Relaxed crystal structures

La2Ni2O5 (P4/mmm), relaxed in r2SCAN+U:
{"group": "P4/mmm", "cell": {"a": 5.508, "c": 3.688}, "sites": [["La", "2e", 0, 0.5, 0.5], ["Ni", "1a", 0, 0, 0], ["Ni", "1c", 0.5, 0.5, 0], ["O", "1b", 0, 0, 0.5], ["O", "4j", 0.2652, 0.2652, 0]]}

NiThO3 (Pm-3m), relaxed in r2SCAN+U:
{"group": "Pm-3m", "cell": {"a": 3.841}, "sites": [["Th", "1b", 0.5, 0.5, 0.5], ["Ni", "1a", 0, 0, 0], ["O", "3d", 0.5, 0, 0]]}
